Relaxed structures from a DFT study of Re on Se's site in free-standing monolayer 2H-WSe2

They can include metastable forms and reference structures, such as a clean host or a free molecule. Learned potentials proposed many of the starting structures, and made any amorphous part.

A slab (ReSe71W36, charge -1), relaxed in HSE06:
108
Lattice="19.7233 0 0 -9.8616 17.0809 0 0 0 19" pbc="T T F"
Se -1.665 4.933 7.683
Se -8.065 16.018 7.682
Se -0.058 1.864 7.797
Se -3.302 7.662 7.834
Se -6.52 13.236 7.834
Se 3.215 1.896 7.907
Se 6.545 1.902 7.924
Se 9.851 1.901 7.937
Se 13.155 1.908 7.942
Se 16.398 1.871 7.892
Se 1.606 4.683 7.907
Se 4.884 4.717 7.942
Se 8.178 4.73 7.934
Se 11.471 4.733 7.91
Se 14.756 4.752 7.861
Se 0.023 7.64 7.865
Se 3.276 7.563 7.924
Se 6.542 7.564 7.934
Se 9.826 7.571 7.905
Se 13.125 7.593 7.868
Se -4.913 10.448 7.851
Se 4.929 10.427 7.937
Se 8.191 10.414 7.91
Se 11.495 10.416 7.868
Se -1.612 10.475 7.87
Se 1.673 10.46 7.914
Se 9.85 13.25 7.861
Se -3.239 13.293 7.87
Se 0.044 13.31 7.915
Se 3.323 13.306 7.95
Se 6.587 13.285 7.942
Se -4.876 16.126 7.865
Se -1.609 16.145 7.914
Se 8.176 16.112 7.892
Se 1.68 16.151 7.95
Se 4.967 16.152 7.971
W -1.722 3.093 9.39
W -9.686 16.889 9.39
W -0.055 5.723 9.493
W 13.132 5.705 9.539
W -3.315 5.762 9.475
W 11.491 8.532 9.54
W -4.94 8.564 9.514
W -1.645 8.573 9.515
W -6.558 11.366 9.514
W -3.272 11.395 9.527
W 9.864 11.366 9.539
W -8.172 14.174 9.475
W -4.902 14.216 9.515
W -6.575 17.017 9.493
W 9.875 0.007 9.596
W 13.18 0.017 9.619
W 1.486 2.755 9.563
W 4.871 2.809 9.583
W 8.191 2.837 9.595
W 11.498 2.855 9.59
W 14.818 2.892 9.558
W 3.226 5.66 9.583
W 6.535 5.67 9.598
W 9.837 5.685 9.578
W 4.909 8.522 9.595
W 8.199 8.522 9.578
W 1.644 8.554 9.565
W 0.017 11.404 9.563
W 3.301 11.395 9.597
W 6.578 11.376 9.591
W -1.62 14.239 9.563
W 1.669 14.248 9.602
W 8.271 14.233 9.558
W 4.961 14.252 9.619
W -3.275 17.074 9.564
W 16.456 0.012 9.657
Re -0.705 1.489 10.775
Se 3.151 1.82 11.198
Se 6.528 1.876 11.243
Se 13.182 1.945 11.246
Se 1.509 4.665 11.198
Se 4.864 4.706 11.246
Se -1.687 4.838 11.161
Se 11.505 4.764 11.23
Se 14.805 4.808 11.186
Se -3.297 7.626 11.167
Se -0.024 7.598 11.183
Se 3.246 7.562 11.243
Se 9.859 7.59 11.226
Se 13.15 7.607 11.19
Se -4.922 10.443 11.184
Se -1.644 10.446 11.199
Se 1.64 10.441 11.237
Se 8.235 10.427 11.23
Se 11.519 10.431 11.19
Se -6.549 13.258 11.167
Se -3.28 13.28 11.199
Se 0.008 13.289 11.238
Se 6.633 13.289 11.246
Se 9.923 13.264 11.186
Se -8.158 16.047 11.161
Se -4.937 16.107 11.183
Se -1.642 16.126 11.237
Se 9.853 1.905 11.255
Se 16.478 1.953 11.317
Se 8.193 4.736 11.251
Se 6.555 7.574 11.251
Se 4.933 10.427 11.255
Se 3.308 13.289 11.266
Se 1.658 16.147 11.266
Se 4.946 16.14 11.297
Se 8.286 16.141 11.318

A slab (ReSe71W36, charge -1, net moment 4 μB), relaxed in HSE06:
108
Lattice="19.7233 0 0 -9.8616 17.0809 0 0 0 19" pbc="T T F"
Se -0.001 1.905 7.768
Se 3.328 1.88 7.78
Se 6.589 1.893 7.838
Se 9.862 1.897 7.85
Se 13.136 1.898 7.839
Se 16.397 1.888 7.783
Se 4.933 4.742 7.846
Se 14.783 4.748 7.839
Se -1.651 4.77 7.793
Se 1.639 4.762 7.798
Se -3.294 7.594 7.844
Se 0 7.604 7.833
Se -1.644 10.439 7.849
Se -6.568 13.282 7.844
Se -3.28 13.278 7.846
Se 3.287 13.279 7.849
Se 9.863 13.294 7.85
Se -8.187 16.12 7.787
Se -4.906 16.118 7.83
Se -1.634 16.125 7.844
Se 1.639 16.126 7.846
Se 4.913 16.122 7.832
Se 8.195 16.13 7.795
Se 8.217 4.746 7.855
Se 11.499 4.747 7.852
Se 3.292 7.587 7.851
Se 6.575 7.594 7.858
Se 9.859 7.596 7.861
Se 13.143 7.598 7.854
Se -4.933 10.438 7.854
Se 1.648 10.437 7.851
Se 4.934 10.437 7.86
Se 8.218 10.443 7.86
Se 11.502 10.444 7.859
Se 0.004 13.279 7.85
Se 6.577 13.286 7.851
W 0.016 0.002 9.424
W 1.674 2.825 9.421
W 18.051 2.843 9.415
W 3.3 0.003 9.47
W 13.145 0 9.499
W 16.424 0.013 9.47
W 4.933 2.824 9.486
W 8.218 2.843 9.511
W 11.504 2.845 9.51
W 14.792 2.836 9.484
W -3.281 5.686 9.488
W -0.009 5.693 9.472
W 3.273 5.677 9.496
W 6.571 5.692 9.512
W 9.859 5.695 9.517
W 13.145 5.696 9.507
W -4.932 8.539 9.513
W -1.643 8.537 9.502
W 1.641 8.536 9.506
W 4.93 8.536 9.518
W 8.216 8.545 9.522
W 11.504 8.546 9.519
W -6.573 11.393 9.515
W -3.286 11.387 9.512
W 0.002 11.382 9.511
W 3.287 11.387 9.515
W 6.576 11.393 9.519
W 9.861 11.4 9.515
W -4.923 14.229 9.502
W -1.64 14.229 9.509
W 1.646 14.23 9.51
W 4.928 14.235 9.505
W -8.205 14.253 9.493
W 8.219 14.26 9.498
W -3.277 17.079 9.499
W 0.001 17.079 9.509
Se 3.243 1.878 11.146
Se 16.481 1.895 11.137
Se -1.62 4.691 11.128
Se 1.603 4.687 11.13
Se 14.801 4.733 11.149
Se -4.931 16.135 11.148
Se -8.223 16.197 11.143
Se 8.234 16.204 11.136
Re 0.018 1.885 11.232
Se 6.565 1.891 11.164
Se 9.863 1.895 11.171
Se 13.16 1.897 11.162
Se 4.917 4.722 11.152
Se 8.212 4.741 11.173
Se 11.507 4.743 11.172
Se -3.281 7.575 11.162
Se -0.002 7.574 11.154
Se 3.276 7.569 11.165
Se 6.57 7.586 11.179
Se 9.861 7.593 11.179
Se 13.15 7.59 11.174
Se -4.929 10.438 11.173
Se -1.643 10.43 11.169
Se 1.644 10.43 11.172
Se 4.931 10.438 11.177
Se 8.22 10.449 11.179
Se 11.504 10.449 11.176
Se -6.576 13.303 11.166
Se -3.286 13.285 11.17
Se 0.003 13.281 11.17
Se 3.291 13.287 11.173
Se 6.584 13.308 11.167
Se 9.868 13.317 11.157
Se -1.643 16.129 11.167
Se 1.647 16.132 11.167
Se 4.938 16.141 11.151

A slab (ReSe71W36, charge -1), relaxed in HSE06:
108
Lattice="19.7233 0 0 -9.8616 17.0809 0 0 0 19" pbc="T T F"
Se -1.665 4.935 7.684
Se -8.064 16.018 7.683
Se -0.057 1.865 7.796
Se -3.301 7.663 7.837
Se -6.52 13.237 7.836
Se 3.217 1.896 7.907
Se 6.546 1.902 7.926
Se 9.852 1.901 7.939
Se 13.155 1.908 7.943
Se 16.399 1.872 7.893
Se 1.607 4.684 7.907
Se 4.885 4.718 7.943
Se 8.18 4.73 7.936
Se 11.471 4.734 7.912
Se 14.757 4.753 7.864
Se 0.023 7.642 7.867
Se 3.277 7.565 7.926
Se 6.543 7.565 7.936
Se 9.827 7.571 7.908
Se 13.126 7.594 7.871
Se -4.913 10.448 7.854
Se 4.929 10.428 7.939
Se 8.192 10.414 7.912
Se 11.496 10.417 7.871
Se -1.612 10.476 7.873
Se 1.673 10.461 7.917
Se -3.239 13.294 7.873
Se 0.045 13.311 7.918
Se 6.587 13.285 7.943
Se 9.851 13.25 7.863
Se -4.875 16.126 7.867
Se -1.609 16.145 7.917
Se 8.177 16.113 7.893
Se 3.323 13.307 7.952
Se 1.68 16.152 7.952
Se 4.967 16.153 7.972
W -1.72 3.093 9.39
W -9.685 16.891 9.39
W -0.054 5.724 9.494
W 13.132 5.706 9.541
W -3.314 5.763 9.477
W 11.492 8.532 9.543
W -4.939 8.564 9.517
W -1.645 8.574 9.518
W -6.558 11.367 9.517
W -3.271 11.396 9.53
W 9.864 11.367 9.541
W -8.172 14.176 9.477
W -4.902 14.216 9.517
W -6.575 17.018 9.494
W 9.876 0.007 9.599
W 13.18 0.017 9.621
W 1.487 2.756 9.563
W 4.872 2.81 9.584
W 8.192 2.838 9.597
W 11.499 2.856 9.593
W 14.819 2.893 9.559
W 3.226 5.661 9.584
W 6.536 5.671 9.6
W 9.838 5.686 9.581
W 4.91 8.522 9.597
W 8.2 8.523 9.581
W 1.645 8.555 9.567
W 0.017 11.405 9.566
W 3.301 11.396 9.599
W 6.579 11.377 9.592
W -1.62 14.24 9.566
W 1.67 14.249 9.604
W 8.272 14.234 9.559
W 4.962 14.252 9.621
W -3.274 17.075 9.567
W 16.457 0.013 9.658
Re -0.703 1.49 10.776
Se 3.152 1.821 11.199
Se 6.529 1.877 11.245
Se 13.183 1.946 11.247
Se 1.51 4.665 11.199
Se 4.865 4.706 11.247
Se -1.685 4.837 11.162
Se 11.505 4.764 11.233
Se 14.806 4.808 11.188
Se -3.297 7.626 11.17
Se -0.023 7.598 11.185
Se 3.246 7.562 11.245
Se 9.86 7.59 11.229
Se 13.15 7.607 11.193
Se -4.922 10.443 11.187
Se -1.644 10.446 11.202
Se 1.641 10.442 11.239
Se 8.235 10.428 11.232
Se 11.52 10.432 11.193
Se -6.549 13.259 11.169
Se -3.28 13.281 11.202
Se 0.008 13.29 11.241
Se 6.634 13.291 11.247
Se 9.923 13.265 11.187
Se -8.158 16.049 11.162
Se -4.937 16.108 11.184
Se -1.642 16.127 11.24
Se 9.854 1.906 11.257
Se 16.48 1.954 11.317
Se 8.194 4.736 11.254
Se 6.555 7.574 11.254
Se 4.934 10.428 11.257
Se 3.309 13.29 11.268
Se 1.659 16.148 11.269
Se 4.947 16.141 11.298
Se 8.288 16.142 11.317

A slab (ReSe71W36, charge -2, net moment 1 μB), relaxed in r2SCAN+rVV10:
108
Lattice="19.7951 0 0 -9.8975 17.143 0 0 0 19" pbc="T T F"
Se -1.669 4.963 7.68
Se -8.083 16.073 7.68
Se -0.056 1.872 7.799
Se -3.315 7.692 7.848
Se -6.542 13.282 7.847
Se 3.228 1.903 7.927
Se 6.571 1.905 7.938
Se 16.467 1.879 7.901
Se 1.613 4.7 7.927
Se 11.516 4.749 7.927
Se 14.817 4.76 7.883
Se 3.286 7.594 7.938
Se 9.864 7.599 7.923
Se 13.175 7.619 7.885
Se 0.023 7.669 7.883
Se -4.932 10.486 7.869
Se -1.62 10.512 7.886
Se 1.673 10.497 7.929
Se 8.221 10.455 7.927
Se 11.537 10.457 7.885
Se -3.253 13.34 7.886
Se 9.881 13.308 7.882
Se 0.037 13.354 7.93
Se -4.894 16.185 7.883
Se -1.619 16.2 7.928
Se 8.211 16.178 7.901
Se 9.886 1.905 7.954
Se 13.198 1.909 7.95
Se 4.903 4.735 7.958
Se 8.21 4.747 7.951
Se 6.567 7.593 7.951
Se 4.943 10.465 7.954
Se 3.325 13.348 7.964
Se 6.603 13.332 7.95
Se 1.675 16.205 7.964
Se 4.956 16.194 7.963
W -1.721 3.126 9.396
W -9.7 16.946 9.395
W -0.061 5.741 9.509
W -3.311 5.789 9.491
W -4.958 8.595 9.535
W -1.655 8.605 9.534
W -6.582 11.409 9.534
W -3.285 11.436 9.547
W -8.189 14.238 9.49
W -4.922 14.264 9.534
W -6.605 17.076 9.509
W 9.904 0.001 9.615
W 13.22 0.01 9.632
W 1.482 2.759 9.606
W 4.898 2.82 9.601
W 8.22 2.845 9.614
W 11.543 2.861 9.608
W 14.871 2.876 9.572
W 3.242 5.688 9.602
W 6.559 5.691 9.618
W 9.875 5.706 9.598
W 13.182 5.724 9.557
W 1.651 8.588 9.584
W 4.925 8.553 9.614
W 8.23 8.555 9.598
W 11.534 8.564 9.56
W 0.013 11.444 9.582
W 3.304 11.433 9.615
W 6.599 11.422 9.608
W 9.899 11.41 9.556
W -1.63 14.289 9.582
W 1.664 14.294 9.619
W 4.969 14.3 9.632
W 8.277 14.297 9.572
W -3.284 17.135 9.584
W 6.574 17.129 9.651
Re -0.666 1.519 10.762
Se 3.168 1.83 11.223
Se 1.519 4.684 11.223
Se 14.866 4.81 11.196
Se -1.69 4.854 11.188
Se -0.024 7.623 11.202
Se 9.896 7.618 11.249
Se 13.199 7.631 11.213
Se -3.309 7.653 11.191
Se -4.941 10.48 11.207
Se -1.652 10.482 11.223
Se 8.264 10.471 11.25
Se 11.559 10.472 11.213
Se -6.574 13.307 11.191
Se -3.295 13.327 11.222
Se 9.95 13.326 11.195
Se -8.187 16.109 11.187
Se -4.957 16.166 11.202
Se 6.554 1.881 11.267
Se 9.89 1.909 11.274
Se 13.23 1.942 11.267
Se 16.565 1.95 11.31
Se 4.882 4.723 11.267
Se 8.224 4.753 11.273
Se 11.551 4.778 11.25
Se 3.257 7.592 11.267
Se 6.579 7.603 11.273
Se 1.642 10.479 11.261
Se 4.949 10.467 11.274
Se 0.002 13.334 11.262
Se 3.314 13.335 11.285
Se 6.648 13.343 11.267
Se -1.651 16.182 11.261
Se 1.659 16.202 11.285
Se 4.947 16.189 11.32
Se 8.322 16.228 11.311

A slab (ReSe71W36, charge -2, net moment 3 μB), relaxed in r2SCAN+rVV10:
108
Lattice="19.7951 0 0 -9.8975 17.143 0 0 0 19" pbc="T T F"
Se -1.677 4.962 7.673
Se -8.089 16.065 7.674
Se -3.312 7.7 7.843
Se -6.536 13.282 7.845
Se -0.093 1.853 7.886
Se 3.224 1.896 7.918
Se 6.567 1.904 7.932
Se 9.885 1.905 7.944
Se 13.2 1.911 7.942
Se 16.48 1.885 7.909
Se 1.605 4.7 7.916
Se 4.894 4.729 7.949
Se 8.21 4.748 7.942
Se 11.52 4.749 7.92
Se 14.826 4.767 7.886
Se 3.284 7.591 7.932
Se 6.567 7.591 7.943
Se 9.866 7.6 7.917
Se 13.176 7.62 7.878
Se 0.02 7.666 7.886
Se -4.933 10.485 7.862
Se -1.62 10.514 7.88
Se 1.673 10.497 7.915
Se 4.944 10.465 7.944
Se 8.224 10.458 7.92
Se 11.539 10.457 7.878
Se -3.251 13.339 7.88
Se 3.325 13.346 7.95
Se 6.607 13.333 7.942
Se 9.892 13.311 7.885
Se 0.037 13.354 7.919
Se -4.897 16.184 7.886
Se -1.619 16.199 7.915
Se 1.674 16.205 7.949
Se 4.935 16.182 7.919
Se 8.229 16.186 7.911
W -1.73 3.181 9.416
W -9.653 16.916 9.42
W -0.08 5.734 9.512
W -3.294 5.805 9.495
W -4.958 8.596 9.53
W -1.657 8.613 9.532
W -6.582 11.407 9.53
W -3.285 11.436 9.542
W -8.17 14.243 9.496
W -4.916 14.259 9.532
W -6.622 17.061 9.513
W 13.224 0.003 9.618
W 1.501 2.773 9.592
W 4.891 2.815 9.593
W 8.219 2.847 9.605
W 11.542 2.858 9.6
W 14.869 2.877 9.57
W 3.234 5.683 9.593
W 6.554 5.687 9.608
W 9.877 5.705 9.589
W 13.183 5.728 9.553
W 1.653 8.595 9.577
W 4.926 8.551 9.605
W 8.23 8.558 9.589
W 11.537 8.565 9.554
W 0.018 11.444 9.574
W 3.3 11.433 9.603
W 6.598 11.423 9.6
W 9.904 11.408 9.553
W -1.627 14.292 9.574
W 1.669 14.296 9.606
W 4.966 14.308 9.618
W 8.28 14.293 9.57
W -3.275 17.134 9.577
W 0.006 17.14 9.603
W 6.533 17.102 9.617
Re -0.629 1.544 10.812
Se 3.169 1.827 11.222
Se 16.582 1.95 11.248
Se 1.518 4.687 11.224
Se 11.551 4.775 11.243
Se 14.869 4.815 11.191
Se -1.7 4.884 11.226
Se -0.022 7.629 11.196
Se 9.896 7.617 11.24
Se 13.199 7.633 11.211
Se -3.309 7.667 11.194
Se -4.941 10.48 11.204
Se -1.648 10.489 11.218
Se 8.262 10.472 11.243
Se 11.561 10.469 11.212
Se -6.562 13.3 11.193
Se -3.287 13.327 11.218
Se 9.955 13.324 11.193
Se -8.166 16.085 11.229
Se -4.95 16.166 11.196
Se 8.334 16.24 11.248
Se 6.553 1.882 11.256
Se 9.889 1.906 11.264
Se 13.226 1.936 11.257
Se 4.876 4.719 11.259
Se 8.223 4.753 11.263
Se 3.257 7.59 11.256
Se 6.579 7.6 11.263
Se 1.644 10.482 11.256
Se 4.947 10.467 11.264
Se 0.007 13.337 11.251
Se 3.316 13.337 11.272
Se 6.642 13.343 11.257
Se -1.647 16.181 11.256
Se 1.662 16.202 11.272
Se 4.934 16.182 11.327

A slab (ReSe71W36, charge -2, net moment 1 μB), relaxed in HSE06:
108
Lattice="19.7233 0 0 -9.8616 17.0809 0 0 0 19" pbc="T T F"
Se -1.662 4.948 7.681
Se -8.051 16.014 7.681
Se -0.051 1.868 7.811
Se -3.302 7.666 7.843
Se -6.517 13.235 7.843
Se 3.22 1.898 7.921
Se 6.548 1.901 7.935
Se 9.851 1.899 7.95
Se 13.152 1.9 7.948
Se 16.409 1.87 7.907
Se 1.611 4.686 7.921
Se 8.182 4.731 7.947
Se 11.475 4.731 7.923
Se 14.763 4.742 7.879
Se 0.024 7.643 7.877
Se 3.277 7.567 7.935
Se 6.545 7.567 7.947
Se 9.829 7.572 7.919
Se 13.128 7.591 7.88
Se -4.914 10.448 7.863
Se 4.927 10.429 7.95
Se 8.191 10.418 7.923
Se 11.495 10.42 7.88
Se -1.614 10.475 7.88
Se 1.668 10.459 7.924
Se -3.241 13.292 7.88
Se 0.037 13.306 7.925
Se 6.578 13.286 7.948
Se 9.844 13.261 7.88
Se -4.874 16.126 7.878
Se -1.613 16.142 7.924
Se 8.18 16.123 7.906
Se 4.888 4.72 7.954
Se 3.312 13.299 7.96
Se 1.668 16.146 7.96
Se 4.933 16.133 7.956
W -1.706 3.115 9.396
W -9.66 16.892 9.395
W -0.056 5.726 9.502
W 13.135 5.704 9.549
W -3.302 5.771 9.483
W -4.939 8.564 9.525
W -1.647 8.576 9.525
W -6.558 11.368 9.526
W -3.273 11.395 9.538
W 9.864 11.37 9.549
W -8.158 14.182 9.484
W -4.902 14.213 9.526
W -6.574 17.016 9.502
W 9.868 0.002 9.607
W 13.169 0.007 9.627
W 1.494 2.76 9.591
W 4.881 2.812 9.594
W 8.193 2.837 9.607
W 11.501 2.85 9.601
W 14.815 2.869 9.567
W 3.232 5.667 9.594
W 6.539 5.673 9.61
W 9.84 5.686 9.59
W 4.91 8.523 9.606
W 8.201 8.525 9.59
W 11.494 8.534 9.552
W 1.646 8.557 9.575
W 0.013 11.402 9.574
W 3.292 11.392 9.607
W 6.576 11.382 9.601
W -1.624 14.237 9.574
W 1.658 14.242 9.611
W 4.947 14.248 9.627
W 8.249 14.242 9.567
W -3.272 17.074 9.576
W 6.535 17.058 9.647
Re -0.674 1.508 10.763
Se 3.16 1.823 11.212
Se 1.515 4.672 11.212
Se -1.683 4.844 11.176
Se 11.51 4.761 11.239
Se 14.813 4.795 11.186
Se -3.297 7.627 11.179
Se -0.024 7.598 11.191
Se 9.862 7.592 11.237
Se 13.153 7.604 11.201
Se -4.923 10.443 11.195
Se -1.647 10.445 11.21
Se 1.636 10.441 11.249
Se 8.235 10.434 11.239
Se 11.518 10.435 11.201
Se -6.548 13.259 11.179
Se -3.283 13.279 11.21
Se 0.001 13.286 11.25
Se 9.916 13.278 11.186
Se -8.151 16.047 11.176
Se -4.937 16.108 11.191
Se -1.645 16.123 11.249
Se 6.532 1.876 11.255
Se 9.855 1.903 11.264
Se 13.181 1.935 11.257
Se 16.501 1.946 11.301
Se 4.868 4.708 11.256
Se 8.197 4.737 11.262
Se 3.247 7.566 11.255
Se 6.557 7.577 11.262
Se 4.932 10.43 11.263
Se 3.299 13.285 11.274
Se 6.623 13.295 11.257
Se 1.65 16.142 11.274
Se 4.919 16.125 11.319
Se 8.292 16.164 11.302

A slab (ReSe71W36, charge -2, net moment 3 μB), relaxed in HSE06:
108
Lattice="19.7233 0 0 -9.8616 17.0809 0 0 0 19" pbc="T T F"
Se -1.671 4.951 7.675
Se -8.053 16.006 7.677
Se -3.3 7.673 7.841
Se -6.511 13.234 7.842
Se -0.097 1.844 7.9
Se 3.211 1.887 7.917
Se 6.543 1.899 7.929
Se 9.849 1.9 7.94
Se 13.155 1.904 7.941
Se 16.425 1.877 7.919
Se 1.597 4.684 7.915
Se 4.877 4.713 7.949
Se 8.179 4.731 7.939
Se 11.478 4.732 7.918
Se 14.773 4.748 7.883
Se 0.019 7.643 7.88
Se 3.273 7.564 7.929
Se 6.543 7.565 7.939
Se 9.829 7.573 7.913
Se 13.128 7.592 7.876
Se -4.914 10.448 7.859
Se 4.927 10.427 7.94
Se 8.193 10.421 7.918
Se 11.495 10.42 7.876
Se -1.615 10.477 7.875
Se 1.666 10.458 7.913
Se -3.24 13.291 7.875
Se 0.035 13.305 7.915
Se 3.31 13.294 7.947
Se 6.583 13.287 7.942
Se 9.855 13.266 7.883
Se -4.876 16.122 7.88
Se -1.615 16.141 7.913
Se 1.663 16.146 7.947
Se 4.907 16.118 7.91
Se 8.198 16.133 7.92
W -1.714 3.18 9.419
W -9.607 16.857 9.422
W -0.08 5.726 9.508
W 13.137 5.707 9.547
W -3.286 5.786 9.49
W 11.494 8.534 9.547
W -4.941 8.567 9.523
W -1.65 8.584 9.525
W -6.557 11.365 9.523
W -3.271 11.397 9.534
W 9.868 11.37 9.547
W -8.14 14.188 9.491
W -4.896 14.207 9.525
W -6.585 16.994 9.509
W 9.865 0.001 9.596
W 13.171 0 9.612
W 1.499 2.765 9.584
W 4.873 2.805 9.588
W 8.19 2.837 9.598
W 11.5 2.848 9.593
W 14.815 2.871 9.567
W 3.222 5.665 9.588
W 6.533 5.67 9.602
W 9.84 5.685 9.583
W 4.909 8.521 9.598
W 8.199 8.525 9.583
W 1.646 8.562 9.57
W 0.014 11.403 9.566
W 3.29 11.389 9.596
W 6.573 11.382 9.594
W -1.623 14.238 9.566
W 1.659 14.243 9.599
W 8.252 14.24 9.567
W 4.942 14.253 9.612
W 6.484 17.028 9.612
W -3.267 17.072 9.57
Re -0.624 1.54 10.823
Se 3.158 1.817 11.212
Se 6.53 1.875 11.247
Se 13.178 1.928 11.247
Se 16.522 1.942 11.238
Se 1.509 4.675 11.213
Se 4.86 4.704 11.248
Se 11.509 4.759 11.232
Se 14.815 4.799 11.185
Se -1.694 4.88 11.222
Se -3.298 7.642 11.183
Se -0.023 7.607 11.189
Se 3.246 7.564 11.247
Se 9.86 7.59 11.229
Se 13.151 7.606 11.199
Se -4.921 10.444 11.192
Se 1.637 10.444 11.244
Se 8.232 10.434 11.232
Se 11.519 10.433 11.2
Se -1.644 10.452 11.208
Se -6.537 13.25 11.182
Se -3.275 13.278 11.208
Se 0.005 13.288 11.24
Se 6.616 13.295 11.247
Se 9.92 13.276 11.186
Se -8.125 16.021 11.222
Se -4.927 16.104 11.19
Se -1.642 16.123 11.244
Se 8.302 16.184 11.237
Se 9.852 1.901 11.255
Se 8.193 4.736 11.253
Se 6.555 7.574 11.254
Se 4.929 10.428 11.255
Se 3.299 13.285 11.261
Se 1.649 16.142 11.261
Se 4.903 16.116 11.325

A slab (ReSe71W36, charge +2, net moment 1 μB), relaxed in HSE06:
108
Lattice="19.7233 0 0 -9.8616 17.0809 0 0 0 19" pbc="T T F"
Se 0 1.9 7.795
Se 3.329 1.87 7.816
Se 16.394 1.87 7.816
Se -1.638 4.798 7.816
Se 1.639 4.798 7.816
Se -8.172 16.113 7.816
Se 8.172 16.114 7.817
Se 6.59 1.9 7.864
Se 9.862 1.898 7.867
Se 13.134 1.9 7.864
Se 8.222 4.748 7.862
Se 11.501 4.748 7.862
Se 4.937 4.75 7.856
Se 14.787 4.75 7.856
Se -3.294 7.607 7.863
Se 0 7.631 7.863
Se 3.295 7.607 7.864
Se 6.577 7.597 7.862
Se 9.862 7.594 7.861
Se 13.146 7.597 7.862
Se -4.929 10.441 7.867
Se -1.644 10.448 7.873
Se 1.645 10.449 7.873
Se 4.93 10.442 7.867
Se 8.217 10.437 7.862
Se 11.507 10.436 7.862
Se -6.566 13.274 7.863
Se -3.281 13.283 7.873
Se 0 13.287 7.876
Se 3.281 13.283 7.873
Se 6.567 13.275 7.864
Se 9.862 13.281 7.856
Se -4.898 16.115 7.863
Se -1.636 16.131 7.873
Se 1.636 16.131 7.873
Se 4.899 16.115 7.863
W 6.581 0.004 9.533
W 9.862 0.005 9.537
W 13.143 0.004 9.533
W 4.935 2.849 9.516
W 14.788 2.849 9.516
W 1.704 2.884 9.467
W 8.222 2.852 9.53
W 11.501 2.852 9.53
W 18.019 2.883 9.467
W -3.289 5.699 9.516
W 0 5.721 9.507
W 3.289 5.699 9.516
W 6.577 5.697 9.523
W 9.862 5.699 9.526
W 13.147 5.697 9.523
W -4.935 8.545 9.529
W -1.648 8.547 9.533
W 1.648 8.548 9.533
W 4.936 8.545 9.53
W 8.221 8.541 9.526
W 11.503 8.541 9.526
W -6.575 11.384 9.529
W -3.29 11.388 9.537
W 0 11.391 9.54
W 3.29 11.388 9.537
W 6.575 11.385 9.53
W 9.862 11.387 9.523
W -8.216 14.233 9.516
W -4.929 14.23 9.532
W -1.642 14.236 9.54
W 1.643 14.236 9.54
W 4.929 14.23 9.533
W 8.216 14.233 9.516
W 9.862 17.015 9.469
W -6.553 17.07 9.507
W 6.553 17.071 9.507
Re 0 1.902 10.924
Se 3.287 1.886 11.178
Se 6.575 1.907 11.191
Se 9.862 1.905 11.198
Se 13.148 1.907 11.191
Se 16.435 1.886 11.178
Se 4.935 4.749 11.181
Se 14.789 4.749 11.181
Se -1.632 4.753 11.178
Se 1.632 4.754 11.178
Se 8.219 4.751 11.191
Se 11.504 4.751 11.191
Se -3.293 7.591 11.191
Se 0 7.604 11.191
Se 3.293 7.591 11.191
Se 6.579 7.593 11.191
Se 9.862 7.594 11.192
Se 13.145 7.592 11.191
Se -4.935 10.438 11.198
Se -1.646 10.441 11.201
Se 1.647 10.441 11.201
Se 4.936 10.438 11.198
Se 8.222 10.437 11.191
Se 11.502 10.437 11.19
Se -6.58 13.284 11.191
Se -3.288 13.284 11.201
Se 0 13.287 11.205
Se 3.288 13.285 11.201
Se 6.58 13.284 11.191
Se 9.862 13.283 11.181
Se -8.206 16.14 11.178
Se -4.922 16.129 11.191
Se -1.642 16.136 11.201
Se 1.642 16.136 11.201
Se 4.922 16.129 11.191
Se 8.206 16.141 11.179
